Relaxed structures from a DFT study of an adlayer of NH on Si-terminated TaSi2(10-12)

They can include metastable forms and reference structures, such as a clean host or a free molecule. Learned potentials proposed many of the starting structures, and made any amorphous part.

A slab (H18N18Si60Ta27), relaxed in rev-vdW-DF2 with the first 45 atoms held:
123
Lattice="14.3049 0 0 -4.6427 10.6756 0 0 0 25" pbc="T T F"
Si 10.787 1.638 6
Si 6.519 2.264 6.038
Si -0.298 5.197 6
Si 9.74 5.822 6.038
Si 2.923 8.755 6
Si -1.344 9.381 6.038
Si 13.721 0.529 6.488
Si 2.636 4.087 6.488
Si 5.857 7.646 6.488
Ta 8.317 0.564 6.88
Si 4.068 1.101 6.86
Ta 11.538 4.123 6.88
Si 7.289 4.66 6.86
Ta 0.454 7.681 6.88
Si 10.509 8.218 6.86
Ta 0.257 3.004 7.31
Ta 3.478 6.563 7.31
Ta 6.698 10.121 7.31
Ta 1.67 0.107 7.74
Ta 4.891 3.665 7.74
Ta 8.112 7.224 7.74
Si 9.069 3.049 7.759
Si -2.015 6.607 7.759
Si 1.205 10.166 7.759
Si 12.182 1.921 8.132
Si 1.098 5.48 8.132
Si 4.319 9.038 8.132
Si 6.761 2.045 8.581
Si 2.493 2.671 8.62
Si 9.981 5.604 8.581
Si 5.714 6.229 8.62
Si -1.103 9.162 8.581
Si 8.935 9.788 8.62
Si 9.695 0.936 9.069
Si -1.389 4.494 9.069
Si 1.831 8.053 9.069
Si 0.042 1.508 9.442
Si 3.263 5.067 9.442
Si 6.483 8.625 9.442
Ta 4.291 0.971 9.461
Ta 7.512 4.53 9.461
Ta 10.733 8.088 9.461
Ta 10.536 3.411 9.891
Ta -0.548 6.97 9.891
Ta 2.672 10.528 9.891
Si 5.112 3.452 10.338
Si 8.284 7.034 10.303
Si -2.813 10.54 10.315
Ta 11.941 0.553 10.385
Ta 0.852 4.1 10.413
Ta 4.079 7.643 10.363
Si 8.173 2.341 10.699
Si 11.401 5.892 10.704
Si 0.3 9.428 10.698
Si 2.775 2.475 11.134
Si 6.006 6.039 11.184
Si 9.196 9.577 11.161
Si 12.775 3.061 11.256
Si 1.722 6.596 11.316
Si 4.892 10.208 11.252
Si 8.91 4.955 11.532
Si 5.642 1.358 11.601
Si -2.242 8.44 11.606
Ta 0.377 1.315 12.02
Ta 3.649 4.888 12.003
Ta 6.761 8.527 11.953
Si 2.411 9.056 12.008
Si 10.244 1.919 12.085
Si -0.852 5.503 12.096
Ta 3.347 0.216 12.404
Ta 9.825 7.315 12.447
Ta 6.696 3.806 12.55
Ta 7.784 0.877 12.865
Ta 10.971 4.423 12.873
Ta -0.113 8.016 12.91
Si 1.437 4.064 13.198
Si 4.681 7.867 13.249
Si 12.507 0.597 13.311
Si 7.373 6.463 13.253
Si 3.48 2.598 13.495
N 4.843 3.698 13.544
Si 9.907 9.676 13.492
N 1.593 0.158 13.601
N 3.823 6.378 13.732
N 0.331 2.784 13.756
Si 2.063 6.613 13.812
N 6.775 9.944 13.79
N 10.863 6.318 14.028
N -0.196 9.957 13.981
N 7.765 2.699 14.052
Si 1.533 9.707 14.118
Si -1.376 3.277 14.184
N 6.852 5.236 14.294
Si -1.712 6.083 14.317
Si 5.062 10.395 14.257
Si 9.469 2.446 14.36
H 4.96 4.236 14.415
H 1.641 0.634 14.511
H 0.685 2.325 14.61
N 1.515 5.18 14.583
H 4.203 5.992 14.611
H 7.162 9.389 14.57
N 12.557 1.67 14.744
N 7.075 0.252 14.773
N 10.273 3.853 14.771
N -1.032 7.533 14.839
N 1.629 8.05 14.756
N 4.641 8.784 14.77
H 7.169 2.563 14.879
H 10.292 6.168 14.87
H -0.691 9.885 14.88
H 7.505 4.912 15.016
H 0.651 5.238 15.132
H -1.717 8.218 15.176
H 11.699 1.582 15.292
N -1.298 4.673 15.289
H 3.773 8.692 15.305
N 9.761 1.064 15.405
H 0.927 7.823 15.482
H 7.253 0.63 15.7
H 10.525 4.233 15.682
H -0.964 4.716 16.257
H 10.114 1.094 16.366

A slab (H21N21Si60Ta27), relaxed in rev-vdW-DF2 with the first 45 atoms held:
129
Lattice="14.3049 0 0 -4.6427 10.6756 0 0 0 25" pbc="T T F"
Si 10.787 1.638 6
Si 6.519 2.264 6.038
Si -0.298 5.197 6
Si 9.74 5.822 6.038
Si 2.923 8.755 6
Si -1.344 9.381 6.038
Si 13.721 0.529 6.488
Si 2.636 4.087 6.488
Si 5.857 7.646 6.488
Ta 8.317 0.564 6.88
Si 4.068 1.101 6.86
Ta 11.538 4.123 6.88
Si 7.289 4.66 6.86
Ta 0.454 7.681 6.88
Si 10.509 8.218 6.86
Ta 0.257 3.004 7.31
Ta 3.478 6.563 7.31
Ta 6.698 10.121 7.31
Ta 1.67 0.107 7.74
Ta 4.891 3.665 7.74
Ta 8.112 7.224 7.74
Si 9.069 3.049 7.759
Si -2.015 6.607 7.759
Si 1.205 10.166 7.759
Si 12.182 1.921 8.132
Si 1.098 5.48 8.132
Si 4.319 9.038 8.132
Si 6.761 2.045 8.581
Si 2.493 2.671 8.62
Si 9.981 5.604 8.581
Si 5.714 6.229 8.62
Si -1.103 9.162 8.581
Si 8.935 9.788 8.62
Si 9.695 0.936 9.069
Si -1.389 4.494 9.069
Si 1.831 8.053 9.069
Si 0.042 1.508 9.442
Si 3.263 5.067 9.442
Si 6.483 8.625 9.442
Ta 4.291 0.971 9.461
Ta 7.512 4.53 9.461
Ta 10.733 8.088 9.461
Ta 10.536 3.411 9.891
Ta -0.548 6.97 9.891
Ta 2.672 10.528 9.891
Si 5.041 3.432 10.309
Si 8.25 6.981 10.304
Ta 4.053 7.637 10.326
Si -2.829 10.55 10.295
Ta 11.917 0.529 10.368
Ta 0.837 4.099 10.368
Si 8.178 2.298 10.673
Si 11.416 5.859 10.659
Si 0.321 9.434 10.677
Si 2.736 2.513 11.186
Si 5.939 6.071 11.209
Si 9.158 9.612 11.192
Si 12.798 3.052 11.305
Si 1.73 6.632 11.303
Si 4.9 10.071 11.344
Si 5.657 1.308 11.59
Si 8.904 4.857 11.561
Si -2.194 8.441 11.559
Ta 0.377 1.328 12.009
Si 10.27 1.943 12.022
Ta 3.606 4.908 12.005
Si -0.808 5.529 12.028
Si 2.392 9.088 12.006
Ta 6.804 8.397 12.074
Ta 3.362 0.209 12.325
Ta 6.627 3.752 12.335
Ta 9.853 7.313 12.3
Ta 7.781 0.936 12.925
Ta 11.001 4.506 12.906
Ta -0.119 8.094 12.911
Si 12.487 0.66 13.19
Si 1.418 4.248 13.175
N 1.646 0.201 13.56
N 4.893 3.767 13.573
Si 7.068 5.979 13.573
N 8.194 7.301 13.564
Si 3.666 2.51 13.69
N 0.518 2.824 13.737
Si 10.112 9.604 13.687
N 3.711 6.391 13.794
Si 1.995 6.76 13.85
N 6.93 9.922 13.76
Si -1.193 3.132 13.931
N 10.895 6.424 13.928
N -0.23 10.01 13.949
N 7.671 2.857 13.954
Si 5.11 7.48 14.021
Si 5.195 10.186 13.963
Si 9.404 2.659 14.135
Si -1.683 6.225 14.148
Si 1.503 9.803 14.137
H 1.814 0.739 14.441
H 8.346 7.85 14.448
H 5.007 4.297 14.453
N 12.486 1.7 14.633
H 1.049 2.465 14.575
N 1.4 5.318 14.59
H 3.798 5.765 14.613
H 7.453 9.578 14.605
N 9.529 1.037 14.825
H 7.156 2.813 14.842
N 10.132 3.982 14.837
H 10.37 6.469 14.812
N 1.676 8.192 14.833
H -0.744 10.037 14.841
N 6.87 0.449 14.853
N -1.517 4.606 14.855
N -0.985 7.568 14.85
N 6.029 6.275 14.983
N 4.725 8.876 14.981
N 2.911 2.208 15.148
N 9.357 9.283 15.144
H 11.662 1.724 15.239
H 0.587 5.332 15.212
H 6.231 1.125 15.289
H -1.616 8.231 15.313
H 9.584 4.666 15.367
H 3.874 8.921 15.546
H 8.873 0.861 15.603
H 12.115 4.409 15.612
H 0.993 7.976 15.578
H 6.509 6.64 15.812
H 3.061 2.845 15.938
H 9.492 9.944 15.917

A slab (H21N21Si60Ta27), relaxed in rev-vdW-DF2 with the first 45 atoms held:
129
Lattice="14.3049 0 0 -4.6427 10.6756 0 0 0 25" pbc="T T F"
Si 10.787 1.638 6
Si 6.519 2.264 6.038
Si -0.298 5.197 6
Si 9.74 5.822 6.038
Si 2.923 8.755 6
Si -1.344 9.381 6.038
Si 13.721 0.529 6.488
Si 2.636 4.087 6.488
Si 5.857 7.646 6.488
Ta 8.317 0.564 6.88
Si 4.068 1.101 6.86
Ta 11.538 4.123 6.88
Si 7.289 4.66 6.86
Ta 0.454 7.681 6.88
Si 10.509 8.218 6.86
Ta 0.257 3.004 7.31
Ta 3.478 6.563 7.31
Ta 6.698 10.121 7.31
Ta 1.67 0.107 7.74
Ta 4.891 3.665 7.74
Ta 8.112 7.224 7.74
Si 9.069 3.049 7.759
Si -2.015 6.607 7.759
Si 1.205 10.166 7.759
Si 12.182 1.921 8.132
Si 1.098 5.48 8.132
Si 4.319 9.038 8.132
Si 6.761 2.045 8.581
Si 2.493 2.671 8.62
Si 9.981 5.604 8.581
Si 5.714 6.229 8.62
Si -1.103 9.162 8.581
Si 8.935 9.788 8.62
Si 9.695 0.936 9.069
Si -1.389 4.494 9.069
Si 1.831 8.053 9.069
Si 0.042 1.508 9.442
Si 3.263 5.067 9.442
Si 6.483 8.625 9.442
Ta 4.291 0.971 9.461
Ta 7.512 4.53 9.461
Ta 10.733 8.088 9.461
Ta 10.536 3.411 9.891
Ta -0.548 6.97 9.891
Ta 2.672 10.528 9.891
Si 5.042 3.446 10.304
Si 8.259 6.989 10.308
Ta 4.056 7.639 10.316
Si -2.795 10.566 10.339
Ta 11.915 0.525 10.359
Ta 0.857 4.085 10.37
Si 8.18 2.288 10.67
Si 11.416 5.855 10.657
Si 0.313 9.471 10.704
Si 2.756 2.471 11.16
Si 5.937 6.085 11.189
Si 9.152 9.605 11.188
Si 12.805 3.048 11.31
Si 1.706 6.652 11.274
Si 4.883 10.067 11.333
Si -2.181 8.499 11.545
Si 5.633 1.348 11.596
Si 8.9 4.854 11.57
Ta 0.371 1.327 12.013
Si 10.263 1.939 12.026
Ta 3.591 4.964 12.002
Si -0.796 5.507 12.01
Ta 6.784 8.402 12.052
Si 2.348 9.067 12.054
Ta 6.639 3.766 12.332
Ta 9.886 7.301 12.317
Ta 3.369 0.225 12.553
Ta 7.758 0.913 12.925
Ta 11.002 4.499 12.904
Ta -0.093 8.02 12.861
Si 12.47 0.642 13.145
Si 1.429 4.327 13.237
Si 3.769 2.76 13.345
N 1.506 0.071 13.543
Si 7.034 6.001 13.538
N 4.985 3.938 13.627
N 8.188 7.288 13.55
N 6.914 9.916 13.724
N 0.579 2.832 13.754
N 3.582 6.483 13.793
Si 10.037 9.45 13.755
N 7.666 2.843 13.946
Si -1.166 3.068 13.872
N 10.953 6.429 13.953
Si 5.054 7.504 13.986
N -0.182 9.843 14.046
Si 5.195 10.224 13.975
Si 9.402 2.66 14.14
Si -1.639 6.149 14.135
Si 1.868 6.914 14.201
Si 1.545 9.647 14.333
H 1.673 0.623 14.4
H 8.292 7.822 14.446
N 3.308 1.621 14.471
H 5.062 4.452 14.521
N 12.513 1.657 14.606
H 0.994 2.432 14.612
H 3.733 5.806 14.561
H 7.442 9.573 14.574
N 1.446 5.295 14.732
N 6.884 0.422 14.816
H 7.149 2.829 14.836
N 10.091 4.013 14.841
N -1.559 4.514 14.803
H 10.431 6.453 14.84
N -0.734 7.375 14.772
N 9.588 1.068 14.875
N 5.978 6.287 14.937
H -0.755 9.713 14.89
N 4.791 8.899 15
H 4.003 1.377 15.182
H 11.694 1.69 15.223
N 9.23 9.277 15.204
H 6.313 1.119 15.305
H 9.481 4.7 15.294
H 0.605 5.221 15.31
N 1.908 8.268 15.338
H 12.019 4.303 15.509
H 3.919 8.945 15.527
H 8.971 0.899 15.682
H -0.662 7.828 15.68
H 6.447 6.671 15.764
H 9.307 10.008 15.916
H 2.235 8.299 16.307

A slab (H21N21Si60Ta27), relaxed in rev-vdW-DF2 with the first 45 atoms held:
129
Lattice="14.3049 0 0 -4.6427 10.6756 0 0 0 25" pbc="T T F"
Si 10.787 1.638 6
Si 6.519 2.264 6.038
Si -0.298 5.197 6
Si 9.74 5.822 6.038
Si 2.923 8.755 6
Si -1.344 9.381 6.038
Si 13.721 0.529 6.488
Si 2.636 4.087 6.488
Si 5.857 7.646 6.488
Ta 8.317 0.564 6.88
Si 4.068 1.101 6.86
Ta 11.538 4.123 6.88
Si 7.289 4.66 6.86
Ta 0.454 7.681 6.88
Si 10.509 8.218 6.86
Ta 0.257 3.004 7.31
Ta 3.478 6.563 7.31
Ta 6.698 10.121 7.31
Ta 1.67 0.107 7.74
Ta 4.891 3.665 7.74
Ta 8.112 7.224 7.74
Si 9.069 3.049 7.759
Si -2.015 6.607 7.759
Si 1.205 10.166 7.759
Si 12.182 1.921 8.132
Si 1.098 5.48 8.132
Si 4.319 9.038 8.132
Si 6.761 2.045 8.581
Si 2.493 2.671 8.62
Si 9.981 5.604 8.581
Si 5.714 6.229 8.62
Si -1.103 9.162 8.581
Si 8.935 9.788 8.62
Si 9.695 0.936 9.069
Si -1.389 4.494 9.069
Si 1.831 8.053 9.069
Si 0.042 1.508 9.442
Si 3.263 5.067 9.442
Si 6.483 8.625 9.442
Ta 4.291 0.971 9.461
Ta 7.512 4.53 9.461
Ta 10.733 8.088 9.461
Ta 10.536 3.411 9.891
Ta -0.548 6.97 9.891
Ta 2.672 10.528 9.891
Ta 11.92 0.523 10.341
Si 5.082 3.433 10.311
Si 8.261 7.024 10.294
Ta 4.053 7.626 10.331
Si -2.829 10.56 10.32
Ta 0.852 4.109 10.467
Si 11.416 5.884 10.633
Si 8.206 2.274 10.651
Si 0.314 9.431 10.691
Si 2.756 2.488 11.112
Si 5.945 6.068 11.219
Si 9.161 9.644 11.214
Si 12.744 3.068 11.264
Si 1.731 6.599 11.322
Si 4.906 10.063 11.336
Si 8.936 4.946 11.472
Si 5.678 1.301 11.578
Si -2.212 8.453 11.564
Si 10.306 1.915 12.003
Si 2.394 9.088 12.011
Ta 0.327 1.383 12.051
Ta 3.665 4.871 12.086
Si -0.927 5.565 12.099
Ta 6.809 8.405 12.082
Ta 6.761 3.745 12.317
Ta 9.866 7.328 12.311
Ta 3.37 0.226 12.359
Ta 10.97 4.486 12.804
Ta 7.809 0.931 12.912
Ta -0.159 8.087 12.915
Si 12.481 0.753 13.305
Si 3.85 2.503 13.329
Si 1.043 4.21 13.281
N 1.614 0.304 13.607
N 5.096 3.741 13.554
Si 7.122 5.976 13.574
N 8.198 7.338 13.578
Si -4.184 9.635 13.704
N 2.636 3.671 13.803
N 3.718 6.376 13.82
Si 2.01 6.821 13.787
N 6.943 9.95 13.755
N 0.044 2.886 13.86
Si 5.196 10.121 13.934
N 7.791 2.879 13.955
N 10.834 6.346 13.97
Si 5.132 7.456 14.013
N -0.247 9.983 13.97
Si 9.494 2.566 14.12
Si 1.494 9.826 14.123
Si 12.649 3.333 14.381
Si -1.779 6.138 14.358
H 1.67 0.793 14.51
H 5.138 4.252 14.451
N 1.221 5.487 14.55
H 8.348 7.877 14.464
H 7.455 9.587 14.597
H 0.48 2.444 14.683
H 2.778 4.103 14.723
H 3.812 5.809 14.679
N 6.819 0.504 14.842
N 9.467 0.945 14.806
N 12.361 1.675 14.832
H 7.255 2.831 14.831
N 10.434 3.773 14.783
H 10.218 6.302 14.793
N -1.046 7.581 14.828
N 1.703 8.226 14.824
H -0.743 9.951 14.871
N 6.05 6.244 14.968
N 4.739 8.834 14.986
H 0.406 5.757 15.093
H 6.141 1.196 15.184
N 9.369 9.329 15.166
H -1.681 8.26 15.264
H 11.525 1.457 15.378
N -1.47 4.771 15.416
H 8.736 0.782 15.52
H 3.883 8.876 15.544
H 10.326 4.364 15.606
H 1.056 7.999 15.595
H 6.524 6.617 15.797
H 9.461 10.002 15.934
H -0.907 4.843 16.267

A slab (H21N21Si60Ta27), relaxed in rev-vdW-DF2 with the first 45 atoms held:
129
Lattice="14.3049 0 0 -4.6427 10.6756 0 0 0 25" pbc="T T F"
Si 10.787 1.638 6
Si 6.519 2.264 6.038
Si -0.298 5.197 6
Si 9.74 5.822 6.038
Si 2.923 8.755 6
Si -1.344 9.381 6.038
Si 13.721 0.529 6.488
Si 2.636 4.087 6.488
Si 5.857 7.646 6.488
Ta 8.317 0.564 6.88
Si 4.068 1.101 6.86
Ta 11.538 4.123 6.88
Si 7.289 4.66 6.86
Ta 0.454 7.681 6.88
Si 10.509 8.218 6.86
Ta 0.257 3.004 7.31
Ta 3.478 6.563 7.31
Ta 6.698 10.121 7.31
Ta 1.67 0.107 7.74
Ta 4.891 3.665 7.74
Ta 8.112 7.224 7.74
Si 9.069 3.049 7.759
Si -2.015 6.607 7.759
Si 1.205 10.166 7.759
Si 12.182 1.921 8.132
Si 1.098 5.48 8.132
Si 4.319 9.038 8.132
Si 6.761 2.045 8.581
Si 2.493 2.671 8.62
Si 9.981 5.604 8.581
Si 5.714 6.229 8.62
Si -1.103 9.162 8.581
Si 8.935 9.788 8.62
Si 9.695 0.936 9.069
Si -1.389 4.494 9.069
Si 1.831 8.053 9.069
Si 0.042 1.508 9.442
Si 3.263 5.067 9.442
Si 6.483 8.625 9.442
Ta 4.291 0.971 9.461
Ta 7.512 4.53 9.461
Ta 10.733 8.088 9.461
Ta 10.536 3.411 9.891
Ta -0.548 6.97 9.891
Ta 2.672 10.528 9.891
Si 5.037 3.429 10.298
Si 8.258 6.987 10.298
Si -2.826 10.545 10.298
Ta 11.923 0.54 10.37
Ta 0.838 4.099 10.37
Ta 4.059 7.657 10.37
Si 8.182 2.307 10.672
Si 11.403 5.866 10.672
Si 0.319 9.424 10.672
Si 2.735 2.502 11.184
Si 5.956 6.06 11.185
Si 9.177 9.619 11.185
Si 12.798 3.059 11.311
Si 1.713 6.618 11.311
Si 4.935 10.176 11.311
Si 5.661 1.306 11.578
Si 8.881 4.865 11.578
Si -2.203 8.423 11.578
Ta 0.382 1.329 12.007
Si 10.275 1.972 12.032
Ta 3.603 4.888 12.005
Si -0.809 5.53 12.032
Ta 6.824 8.446 12.005
Si 2.412 9.089 12.032
Ta 3.37 0.195 12.326
Ta 6.59 3.754 12.326
Ta 9.811 7.312 12.326
Ta 7.765 0.957 12.913
Ta 10.986 4.516 12.913
Ta -0.098 8.074 12.913
Si 12.507 0.665 13.19
Si 1.425 4.223 13.191
Si 4.646 7.781 13.191
N 1.657 0.19 13.555
N 4.876 3.748 13.555
N 8.098 7.306 13.556
Si 3.664 2.491 13.691
N 0.512 2.809 13.744
Si 6.884 6.051 13.691
N 3.733 6.367 13.743
Si 10.107 9.609 13.69
N 6.954 9.926 13.743
N 7.65 2.878 13.947
Si -1.197 3.136 13.928
N 10.871 6.436 13.947
Si 2.024 6.693 13.928
N -0.212 9.994 13.947
Si 5.244 10.251 13.927
Si 9.379 2.673 14.148
Si -1.705 6.232 14.148
Si 1.516 9.79 14.149
H 1.831 0.731 14.435
H 5.05 4.289 14.435
H 8.271 7.848 14.435
N 12.482 1.706 14.629
H 1.041 2.446 14.583
N 1.399 5.264 14.63
H 4.261 6.005 14.583
N 4.62 8.822 14.631
H 7.482 9.563 14.582
N 6.884 0.443 14.848
N 9.538 1.047 14.842
H 7.134 2.908 14.838
N 10.106 4.001 14.847
N -1.544 4.606 14.844
H 10.355 6.467 14.838
N -0.979 7.56 14.848
N 1.676 8.164 14.843
H -0.729 10.025 14.838
N 2.9 2.187 15.143
N 6.121 5.745 15.144
N 9.341 9.303 15.141
H 11.657 1.723 15.234
H 0.574 5.279 15.234
H 3.794 8.838 15.234
H 6.267 1.118 15.314
H 9.491 4.676 15.315
H -1.597 8.235 15.313
H 8.848 0.844 15.584
H 12.071 4.405 15.587
H 0.984 7.962 15.585
H 3.06 2.831 15.926
H 6.28 6.39 15.926
H 9.501 9.946 15.925

A slab (H25N25Si60Ta27), relaxed in rev-vdW-DF2 with the first 45 atoms held:
137
Lattice="14.3049 0 0 -4.6427 10.6756 0 0 0 25" pbc="T T F"
Si 10.787 1.638 6
Si 6.519 2.264 6.038
Si -0.298 5.197 6
Si 9.74 5.822 6.038
Si 2.923 8.755 6
Si -1.344 9.381 6.038
Si 13.721 0.529 6.488
Si 2.636 4.087 6.488
Si 5.857 7.646 6.488
Ta 8.317 0.564 6.88
Si 4.068 1.101 6.86
Ta 11.538 4.123 6.88
Si 7.289 4.66 6.86
Ta 0.454 7.681 6.88
Si 10.509 8.218 6.86
Ta 0.257 3.004 7.31
Ta 3.478 6.563 7.31
Ta 6.698 10.121 7.31
Ta 1.67 0.107 7.74
Ta 4.891 3.665 7.74
Ta 8.112 7.224 7.74
Si 9.069 3.049 7.759
Si -2.015 6.607 7.759
Si 1.205 10.166 7.759
Si 12.182 1.921 8.132
Si 1.098 5.48 8.132
Si 4.319 9.038 8.132
Si 6.761 2.045 8.581
Si 2.493 2.671 8.62
Si 9.981 5.604 8.581
Si 5.714 6.229 8.62
Si -1.103 9.162 8.581
Si 8.935 9.788 8.62
Si 9.695 0.936 9.069
Si -1.389 4.494 9.069
Si 1.831 8.053 9.069
Si 0.042 1.508 9.442
Si 3.263 5.067 9.442
Si 6.483 8.625 9.442
Ta 4.291 0.971 9.461
Ta 7.512 4.53 9.461
Ta 10.733 8.088 9.461
Ta 10.536 3.411 9.891
Ta -0.548 6.97 9.891
Ta 2.672 10.528 9.891
Ta 11.9 0.491 10.332
Si 5.022 3.455 10.302
Ta 0.812 4.052 10.339
Si 8.221 6.989 10.302
Ta 4.054 7.585 10.306
Si -2.863 10.576 10.3
Si 8.189 2.344 10.667
Si 11.404 5.891 10.668
Si 0.348 9.45 10.66
Si 2.684 2.494 11.258
Si 5.912 6.031 11.264
Si 9.115 9.617 11.259
Si 4.909 10.051 11.338
Si 12.754 2.925 11.368
Si 1.695 6.484 11.361
Si 5.764 1.301 11.568
Si 8.92 4.865 11.569
Si -2.068 8.422 11.558
Si 10.25 1.888 11.917
Si -0.83 5.399 11.927
Si 2.47 8.913 11.85
Ta 0.317 1.257 12.063
Ta 3.569 4.793 12.062
Ta 6.762 8.357 12.069
Ta 3.37 0.216 12.309
Ta 6.619 3.75 12.319
Ta 9.806 7.349 12.295
Ta 7.991 1.052 12.933
Ta 11.129 4.596 12.884
Ta 0.217 8.217 12.933
N 2.255 9.839 13.438
N 1.614 0.161 13.51
N 10.171 2.798 13.55
N 4.87 3.721 13.535
N -0.858 6.407 13.496
N 8.059 7.229 13.495
Si 5.521 0.241 13.782
Si -2.303 7.379 13.765
N 0.418 2.662 13.86
Si 1.858 3.722 13.944
N 3.626 6.188 13.858
Si 5.115 7.195 13.945
N 6.884 9.752 13.871
Si 12.915 0.197 13.973
Si 12.987 2.921 13.96
Si 7.43 5.634 14.001
N 10.689 6.302 13.97
Si 1.892 6.463 14.026
Si 5.127 9.878 13.951
Si 4.101 2.238 14.062
H 10.797 2.193 14.125
N 7.548 2.772 14.061
Si -3.797 9.354 14.059
N -0.429 9.852 14.055
H -0.721 5.755 14.297
H 2.507 9.272 14.272
H 1.846 0.72 14.352
H 5.106 4.295 14.37
H 8.248 7.774 14.354
N 8.984 0.523 14.619
H 0.588 2.074 14.691
H 6.78 2.521 14.727
N 12.342 4.313 14.678
H 3.803 5.583 14.676
H 7.078 9.163 14.695
H 10.125 6.163 14.814
N 1.283 7.845 14.78
N 12.428 1.576 14.884
Si 8.993 3.284 14.913
N 1.414 5.077 14.918
N 4.676 8.541 14.921
H -1.048 9.718 14.87
N 5.385 1.438 15.05
N 6.034 6.074 14.968
N 2.756 2.632 15.066
N 8.605 4.954 15.124
N -2.523 8.537 15.064
N 9.2 9.812 15.093
H 9.309 1.113 15.457
H 11.801 4.142 15.539
H 11.757 1.693 15.664
H 0.704 5.09 15.651
H 0.759 7.802 15.656
H 4.044 8.619 15.718
H 6.18 6.374 15.936
H -2.871 8.099 15.922
H 5.133 1.055 15.964
H 2.945 3.023 15.994
H 9.427 10.21 16.009
H 8.746 5.335 16.061
N 9.76 2.556 16.204
H 9.403 2.748 17.143

A slab (H25N25Si60Ta27), relaxed in rev-vdW-DF2 with the first 45 atoms held:
137
Lattice="14.3049 0 0 -4.6427 10.6756 0 0 0 25" pbc="T T F"
Si 10.787 1.638 6
Si 6.519 2.264 6.038
Si -0.298 5.197 6
Si 9.74 5.822 6.038
Si 2.923 8.755 6
Si -1.344 9.381 6.038
Si 13.721 0.529 6.488
Si 2.636 4.087 6.488
Si 5.857 7.646 6.488
Ta 8.317 0.564 6.88
Si 4.068 1.101 6.86
Ta 11.538 4.123 6.88
Si 7.289 4.66 6.86
Ta 0.454 7.681 6.88
Si 10.509 8.218 6.86
Ta 0.257 3.004 7.31
Ta 3.478 6.563 7.31
Ta 6.698 10.121 7.31
Ta 1.67 0.107 7.74
Ta 4.891 3.665 7.74
Ta 8.112 7.224 7.74
Si 9.069 3.049 7.759
Si -2.015 6.607 7.759
Si 1.205 10.166 7.759
Si 12.182 1.921 8.132
Si 1.098 5.48 8.132
Si 4.319 9.038 8.132
Si 6.761 2.045 8.581
Si 2.493 2.671 8.62
Si 9.981 5.604 8.581
Si 5.714 6.229 8.62
Si -1.103 9.162 8.581
Si 8.935 9.788 8.62
Si 9.695 0.936 9.069
Si -1.389 4.494 9.069
Si 1.831 8.053 9.069
Si 0.042 1.508 9.442
Si 3.263 5.067 9.442
Si 6.483 8.625 9.442
Ta 4.291 0.971 9.461
Ta 7.512 4.53 9.461
Ta 10.733 8.088 9.461
Ta 10.536 3.411 9.891
Ta -0.548 6.97 9.891
Ta 2.672 10.528 9.891
Ta 11.91 0.481 10.309
Si 5.031 3.452 10.322
Ta 0.832 4.05 10.313
Si 8.239 7.016 10.316
Ta 4.035 7.596 10.321
Si -2.852 10.556 10.311
Si 8.177 2.362 10.635
Si 11.397 5.922 10.62
Si 0.302 9.462 10.673
Si 12.834 2.89 11.228
Si 4.928 9.993 11.248
Si 2.691 2.508 11.313
Si 5.924 6.074 11.319
Si 9.142 9.634 11.319
Si 1.698 6.481 11.393
Si 8.851 4.893 11.546
Si 5.662 1.311 11.578
Si -2.173 8.387 11.558
Si -0.912 5.338 11.916
Si 10.234 1.839 11.951
Si 2.354 9.005 11.954
Ta 3.608 4.834 12.11
Ta 6.827 8.429 12.122
Ta 0.408 1.276 12.152
Ta 3.333 0.175 12.336
Ta 9.836 7.278 12.33
Ta 6.597 3.733 12.358
Ta 11.064 4.408 12.62
Ta 7.913 0.982 12.736
Ta 0.014 8.081 12.858
N -0.76 6.216 13.536
N 10.259 2.776 13.644
N 4.878 3.626 13.576
N 8.11 7.212 13.561
N 2.461 9.946 13.589
N -2.981 10.669 13.613
Si 5.236 10.264 13.836
N 10.77 6.048 13.876
N 3.756 6.394 13.917
N 7.013 10.011 13.905
N 7.577 2.6 13.995
N 0.391 2.902 13.97
Si 1.971 3.813 14.034
N -0.389 9.814 13.959
Si 13.119 0.425 14.137
Si 4.26 2.005 14.081
Si 7.421 5.636 14.095
H -0.01 5.728 14.081
Si 2.013 6.697 14.108
Si 5.226 7.468 14.064
H 3.162 9.362 14.114
H 10.931 2.196 14.185
Si -3.677 9.069 14.166
Si -1.357 3.44 14.361
H 8.219 7.77 14.421
H 1.793 0.549 14.472
H 4.994 4.156 14.452
H 10.006 5.722 14.524
H 6.805 2.205 14.596
H -1.113 9.499 14.623
H 3.897 5.745 14.707
Si -2.09 6.363 14.739
N 1.17 8.038 14.657
H 7.065 9.398 14.733
H 0.512 2.262 14.772
Si 8.98 3.082 14.934
N 4.726 8.929 14.888
Si 1.139 9.948 14.87
N 2.932 2.688 15.024
N 1.552 5.26 14.952
N 5.411 1.119 15.079
N 12.569 1.858 15.082
N 6.185 6.395 15.099
N 9.415 9.919 15.15
N 8.575 4.795 15.159
N -2.488 8.018 15.236
N -1.573 4.88 15.581
H 11.78 1.804 15.758
H 2.533 2.194 15.825
H 0.949 5.291 15.78
H 4.27 9.085 15.792
H 5.785 5.92 15.91
H 5.525 1.48 16.032
H 8.985 9.491 15.974
H 8.737 5.165 16.099
H -2.08 8.426 16.083
N 9.654 2.203 16.159
H -1.974 4.609 16.485
N 1.718 9.797 16.494
H 1.826 8.879 16.912
H 9.269 2.234 17.105
H 1.867 10.563 17.142
